Relaxed structures from a DFT study of Si on Y's site next to a vacancy of O in Y2O3 (Ia-3)

They can include metastable forms and reference structures, such as a clean host or a free molecule. Learned potentials proposed many of the starting structures, and made any amorphous part.

A periodic cell (O95SiY63, charge +3), relaxed in r2SCAN:
159
Lattice="0 -10.6089 -10.6089 10.6089 0 10.6089 -10.6089 -10.6089 0" pbc="T T T"
O -1.59 -11.881 -9.444
O -4.144 -14.325 -9.338
O -6.549 -17.26 -8.996
Y -2.647 -13.261 -7.954
Y -0.346 -10.608 -7.954
Y -4.957 -15.898 -7.945
Y -8.021 -18.487 -7.835
O -6.222 -20.027 -7.054
O -6.593 -14.783 -6.941
O -4.03 -11.781 -6.915
O 1.321 -9.441 -6.924
O -4.168 -17.531 -6.591
O -1.15 -12.218 -6.581
O -3.704 -14.659 -6.473
O -1.597 -9.34 -6.46
O -8.981 -17.196 -6.446
Y -5.304 -13.259 -5.657
Y -0.031 -7.973 -5.621
Y -2.641 -16.25 -5.288
Y -7.953 -15.545 -5.292
Y -2.656 -10.958 -5.309
Y 2.645 -10.37 -5.32
Y -5.236 -18.571 -4.96
Y -0.003 -13.261 -4.949
O -6.89 -17.213 -4.207
O -3.671 -19.924 -4.131
O -1.604 -14.648 -4.142
O 1.573 -11.878 -4.106
O -3.699 -9.339 -4.134
O -1.155 -17.515 -4.013
O -6.469 -14.313 -4.031
O -4.161 -12.223 -4.032
O 1.153 -9.021 -4.042
O -1.164 -6.899 -4.036
O 4.051 -9.456 -3.834
O -4.04 -17.104 -3.707
O 1.279 -14.762 -3.693
O -9.335 -14.734 -3.697
O -1.287 -11.772 -3.699
Y -5.657 -15.933 -2.659
Y -7.95 -13.275 -2.665
Y -2.634 -13.264 -2.676
Y -4.954 -10.61 -2.666
Y 5.643 -10.605 -2.659
Y -2.633 -7.951 -2.674
Y 2.643 -7.973 -2.683
Y -0.34 -5.297 -2.658
Y -2.629 -18.566 -2.625
Y -0.327 -15.914 -2.636
Y 2.648 -13.266 -2.641
Y 0.34 -10.616 -2.644
O -1.222 -20.045 -1.577
O 1.293 -17.079 -1.562
O -4.049 -14.737 -1.605
O 4.028 -11.756 -1.621
O -1.288 -9.465 -1.591
O 1.276 -6.476 -1.628
O -6.567 -11.784 -1.529
O -1.171 -14.313 -1.268
O -9.415 -12.198 -1.251
O 1.158 -12.228 -1.262
O 6.472 -9.004 -1.28
O 4.14 -6.923 -1.3
O -1.144 -3.67 -1.281
O -3.679 -11.89 -1.183
O 6.914 -11.873 -1.18
O 1.609 -9.333 -1.17
O -4.123 -9.011 -1.245
O -1.609 -6.572 -1.167
O -1.595 -17.184 -1.129
O 3.703 -14.65 -1.138
O -6.895 -14.622 -1.142
Y -5.235 -13.272 -0.399
Y 0.003 -18.561 -0.303
Y 5.307 -13.252 -0.344
Y -0.005 -7.956 -0.348
Y 2.664 -16.268 0.013
Y -2.66 -15.579 -0.003
Y -8.007 -11.024 -0.031
Y 2.648 -10.951 0.001
Y -2.644 -10.29 -0.029
Y 7.957 -10.266 0.008
Y 2.654 -5.657 -0.001
Y -2.621 -4.928 -0.02
Y -0.003 -13.259 0.339
Y 5.298 -7.964 0.341
Y -5.152 -7.833 0.288
Y 0.004 -2.669 0.364
O -3.649 -6.591 1.143
O 1.585 -14.667 1.163
O -1.628 -11.877 1.151
O 3.692 -9.34 1.165
O 6.905 -6.567 1.161
O 1.641 -4.017 1.175
O 1.207 -17.563 1.343
O -4.222 -14.259 1.272
O 4.136 -12.224 1.273
O -1.25 -9.008 1.279
O 9.452 -8.993 1.293
O 1.147 -6.923 1.272
O -6.243 -11.352 1.54
O -1.325 -14.732 1.629
O 1.253 -11.77 1.617
O 6.579 -9.449 1.609
O 4.024 -6.478 1.601
O -1.259 -4.145 1.606
O 1.314 -1.163 1.61
O -4.294 -9.518 1.708
Y 2.643 -13.253 2.644
Y -2.693 -13.25 2.603
Si -5.32 -10.492 2.632
Y 0.354 -5.316 2.648
Y 0.309 -15.887 2.664
Y -0.361 -10.607 2.655
Y 4.958 -10.611 2.652
Y 2.652 -7.967 2.656
Y 7.944 -7.952 2.658
Y -2.625 -7.937 2.711
Y 5.627 -5.311 2.653
Y 2.608 -2.643 2.773
O -4.307 -11.488 3.514
O 1.256 -9.459 3.721
O -1.286 -6.474 3.702
O 9.336 -6.46 3.707
O 4.013 -4.169 3.68
O 1.136 -14.306 4.03
O -1.27 -12.201 4.022
O 4.141 -9.007 4.041
O 6.459 -6.888 4.038
O 1.154 -3.697 4.03
O 6.9 -3.955 4.127
O 3.686 -11.896 4.151
O -1.621 -9.323 4.153
O 1.599 -6.585 4.156
O 3.512 -1.493 4.367
Y 0.015 -7.957 4.989
Y 5.232 -2.652 4.983
Y -2.67 -10.919 5.316
Y 2.658 -10.27 5.31
Y 7.946 -5.615 5.297
Y 2.651 -4.978 5.319
Y -0.019 -13.247 5.635
Y 5.309 -7.955 5.649
O 1.599 -11.883 6.48
O 3.697 -6.588 6.488
O 9.006 -4.008 6.458
O 6.473 -1.579 6.522
O 1.164 -8.997 6.638
O 4.157 -3.716 6.592
O -1.276 -11.718 6.9
O 4.03 -9.46 6.936
O 6.587 -6.461 6.914
Y 7.953 -2.639 7.945
Y 0.339 -10.614 7.952
Y 2.679 -7.949 7.967
Y 4.979 -5.293 7.956
O 6.593 -4.13 8.993
O 4.185 -6.916 9.364
O 1.747 -9.308 9.619

A periodic cell (O95SiY63, charge +1), relaxed in r2SCAN:
159
Lattice="0 -10.6089 -10.6089 10.6089 0 10.6089 -10.6089 -10.6089 0" pbc="T T T"
O -1.567 -11.878 -9.449
O -4.132 -14.298 -9.338
O -6.575 -17.034 -8.975
Y -7.939 -18.599 -8.033
Y -4.957 -15.889 -7.959
Y -2.636 -13.255 -7.957
Y -0.317 -10.605 -7.957
O -6.098 -20.056 -6.862
O -6.579 -14.738 -6.909
O -4.023 -11.764 -6.912
O 1.34 -9.454 -6.918
O -4.172 -17.509 -6.578
O -1.138 -12.208 -6.582
O -8.974 -17.196 -6.482
O -3.688 -14.628 -6.459
O -1.579 -9.339 -6.468
Y -5.307 -13.253 -5.648
Y 0.029 -7.958 -5.65
Y -2.656 -16.25 -5.299
Y -7.955 -15.567 -5.314
Y -2.651 -10.944 -5.308
Y 2.673 -10.355 -5.334
Y -5.26 -18.608 -4.997
Y 0 -13.253 -4.95
O -6.895 -17.223 -4.197
O -3.685 -19.934 -4.131
O -1.604 -14.641 -4.146
O 1.565 -11.866 -4.103
O -3.701 -9.339 -4.125
O -1.166 -17.516 -4.025
O -6.469 -14.305 -4.02
O -4.158 -12.211 -4.021
O 1.164 -9.015 -4.037
O -1.16 -6.919 -4.035
O 4.044 -9.462 -3.787
O -4.049 -17.102 -3.717
O 1.276 -14.754 -3.699
O -9.332 -14.743 -3.69
O -1.287 -11.767 -3.701
Y -5.665 -15.94 -2.678
Y -2.634 -13.258 -2.676
Y 2.651 -13.258 -2.654
Y 5.645 -10.612 -2.654
Y 2.649 -7.977 -2.68
Y -0.341 -5.309 -2.655
Y -2.655 -18.563 -2.638
Y -0.339 -15.914 -2.65
Y -7.969 -13.255 -2.638
Y -4.963 -10.606 -2.638
Y 0.338 -10.608 -2.647
Y -2.651 -7.954 -2.648
O -1.292 -20.055 -1.608
O 1.274 -17.074 -1.6
O -4.041 -14.752 -1.619
O 4.026 -11.756 -1.616
O -1.3 -9.47 -1.582
O 1.276 -6.481 -1.62
O -6.562 -11.77 -1.473
O -1.168 -14.311 -1.271
O -9.453 -12.198 -1.28
O 1.156 -12.225 -1.264
O 6.455 -9.007 -1.275
O 4.142 -6.924 -1.293
O -1.151 -3.695 -1.274
O -1.61 -17.182 -1.151
O 3.694 -14.629 -1.153
O -3.674 -11.901 -1.175
O 6.913 -11.883 -1.17
O 1.605 -9.337 -1.164
O -4.148 -9.016 -1.227
O -1.604 -6.583 -1.161
O -6.897 -14.637 -1.149
Y -5.233 -13.304 -0.412
Y -0.005 -18.565 -0.344
Y 5.304 -13.26 -0.344
Y -0.012 -7.966 -0.343
Y 2.651 -16.251 0.004
Y -2.647 -15.58 0.001
Y 2.645 -10.956 0.003
Y -7.987 -10.836 -0.008
Y -2.681 -10.277 0.004
Y 7.96 -10.271 0.002
Y 2.653 -5.661 -0.003
Y -2.646 -4.965 0.003
Y -0.007 -13.256 0.346
Y 5.302 -7.965 0.343
Y -5.358 -7.94 0.335
Y 0.027 -2.655 0.338
O -7.122 -9.085 0.888
O 1.586 -14.639 1.16
O -1.632 -11.877 1.156
O 3.694 -9.34 1.162
O -3.691 -6.607 1.169
O 6.915 -6.577 1.16
O 1.63 -4.033 1.175
O 1.16 -17.529 1.288
O -4.202 -14.289 1.261
O 4.138 -12.22 1.273
O -1.241 -9.004 1.281
O 9.461 -9.005 1.279
O 1.149 -6.929 1.269
O -1.317 -14.734 1.628
O 1.253 -11.763 1.616
O 6.583 -9.45 1.609
O 4.029 -6.478 1.599
O -1.265 -4.145 1.604
O 1.358 -1.157 1.608
O -4.206 -9.558 1.795
Y -2.693 -13.248 2.613
Y 0.336 -5.323 2.64
Y 0.344 -15.917 2.659
Y 2.646 -13.256 2.652
Si -5.296 -10.565 2.681
Y -0.371 -10.605 2.656
Y 4.959 -10.61 2.652
Y 2.65 -7.965 2.653
Y 7.965 -7.96 2.655
Y -2.676 -7.943 2.689
Y 5.638 -5.319 2.655
Y 2.595 -2.663 2.778
O -4.216 -11.526 3.625
O 1.259 -9.455 3.691
O -1.298 -6.471 3.694
O 9.338 -6.463 3.698
O 4.015 -4.189 3.68
O 1.148 -14.301 4.031
O -1.248 -12.214 4.02
O 4.142 -9 4.036
O 6.466 -6.908 4.034
O 1.133 -3.713 4.028
O 3.693 -11.879 4.143
O 1.596 -6.583 4.144
O 6.903 -3.979 4.126
O -1.62 -9.33 4.157
O 3.471 -1.542 4.41
Y -0.002 -7.956 4.966
Y 5.241 -2.654 4.981
Y -2.672 -10.928 5.318
Y 2.647 -10.263 5.302
Y 7.958 -5.639 5.298
Y 2.65 -4.982 5.318
Y -0.015 -13.26 5.64
Y 5.306 -7.96 5.653
O 1.604 -11.886 6.462
O 3.694 -6.595 6.464
O 9.003 -4.03 6.461
O 1.16 -8.994 6.569
O 4.153 -3.725 6.589
O 6.46 -1.601 6.55
O -1.293 -11.762 6.893
O 4.026 -9.469 6.934
O 6.585 -6.466 6.911
Y 0.324 -10.607 7.938
Y 2.65 -7.955 7.961
Y 4.971 -5.304 7.961
Y 7.956 -2.657 7.954
O 6.585 -4.145 9.004
O 4.153 -6.887 9.327
O 1.549 -9.347 9.4
